Relaxed crystal structures

Nd3Tl (Pm-3m), relaxed in PBE:
{"group": "Pm-3m", "cell": {"a": 5.003}, "sites": [["Nd", "3c", 0, 0.5, 0.5], ["Tl", "1a", 0, 0, 0]]}

PtPb2 (I4/mcm), relaxed in PBE:
{"group": "I4/mcm", "cell": {"a": 7.112, "c": 5.829}, "sites": [["Pt", "4a", 0, 0, 0.25], ["Pb", "8h", 0.1611, 0.6611, 0]]}

Cs5Pt4Tl (I-4), relaxed in PBE:
{"group": "I-4", "cell": {"a": 10.909, "c": 6.913}, "sites": [["Tl", "2a", 0, 0, 0], ["Pt", "8g", 0.2257, 0.0325, 0.1463], ["Cs", "8g", 0.258, 0.3558, 0.1384], ["Cs", "2d", 0, 0.5, 0.75]]}

Cs2Pt (P63/mmc), relaxed in PBE:
{"group": "P6_3/mmc", "cell": {"a": 5.816, "c": 8.248}, "sites": [["Cs", "2a", 0, 0, 0], ["Cs", "2d", "1/3", "2/3", 0.75], ["Pt", "2c", "1/3", "2/3", 0.25]]}

K4LiTlSn3 (Cc), relaxed in PBE:
{"group": "Cc", "cell": {"a": 15.365, "b": 7.002, "c": 14.578, "beta": 118.98}, "sites": [["Li", "4a", 0, 0.7305, 0.25], ["Tl", "4a", 0.0899, 0.389, 0.2091], ["Sn", "4a", 0.928, 0.3694, 0.2884], ["Sn", "4a", 0.0929, 0.0802, 0.36], ["Sn", "4a", 0.9212, 0.0807, 0.1367], ["K", "4a", 0.1537, 0.9114, 0.1457], ["K", "4a", 0.8615, 0.9106, 0.3559], ["K", "4a", 0.1578, 0.5514, 0.4982], ["K", "4a", 0.8547, 0.5515, -0.0008]]}

Cs4AuTlSn3 (Cc), relaxed in PBE:
{"group": "Cc", "cell": {"a": 16.872, "b": 6.995, "c": 15.901, "beta": 119.34}, "sites": [["Au", "4a", 0, 0.7349, 0.25], ["Tl", "4a", 0.0904, 0.3852, 0.2119], ["Sn", "4a", 0.9366, 0.3791, 0.281], ["Sn", "4a", 0.0883, 0.0845, 0.3532], ["Sn", "4a", 0.9297, 0.0837, 0.1426], ["Cs", "4a", 0.155, 0.897, 0.152], ["Cs", "4a", 0.8652, 0.9028, 0.3514], ["Cs", "4a", 0.1592, 0.5675, 0.494], ["Cs", "4a", 0.8587, 0.5651, 0.0034]]}

Cs3TlSn4 (R3m), relaxed in PBE:
{"group": "R3m", "cell": {"a": 11.882, "c": 10.453}, "sites": [["Tl", "3a", 0, 0, 0.771], ["Sn", "3a", 0, 0, 0.234], ["Sn", "9b", 0.9129, 0.0871, 0.01], ["Cs", "9b", 0.1951, 0.8049, 0.1818]]}

Cs3TlSn4 (Cmcm), relaxed in PBE:
{"group": "Cmcm", "cell": {"a": 12.693, "b": 11.089, "c": 11.498}, "sites": [["Tl", "4c", 0, 0.0643, 0.25], ["Sn", "8g", 0.1791, 0.2475, 0.25], ["Sn", "8f", 0, 0.3323, 0.3868], ["Cs", "4c", 0, 0.6821, 0.25], ["Cs", "8e", 0.2289, 0, 0]]}

Cs3TlSn4 (Ama2), relaxed in PBE:
{"group": "Ama2", "cell": {"a": 11.598, "b": 10.821, "c": 12.786}, "sites": [["Sn", "4b", 0.25, 0.0842, 0], ["Sn", "8c", 0.3854, 0.3281, 0.0026], ["Sn", "4b", 0.25, 0.2564, 0.8196], ["Tl", "4b", 0.25, 0.255, 0.1996], ["Cs", "4b", 0.25, 0.679, 0.009], ["Cs", "4a", 0, 0, 0.2193], ["Cs", "4a", 0, 0, 0.7904]]}

Rb3TlSn4 (Ama2), relaxed in PBE:
{"group": "Ama2", "cell": {"a": 11.222, "b": 10.41, "c": 12.352}, "sites": [["Sn", "4b", 0.25, 0.0749, 0], ["Sn", "8c", 0.3901, 0.3286, 0.0032], ["Sn", "4b", 0.25, 0.255, 0.8135], ["Tl", "4b", 0.25, 0.253, 0.2075], ["Rb", "4b", 0.25, 0.6787, 0.0097], ["Rb", "4a", 0, 0, 0.2167], ["Rb", "4a", 0, 0, 0.7919]]}
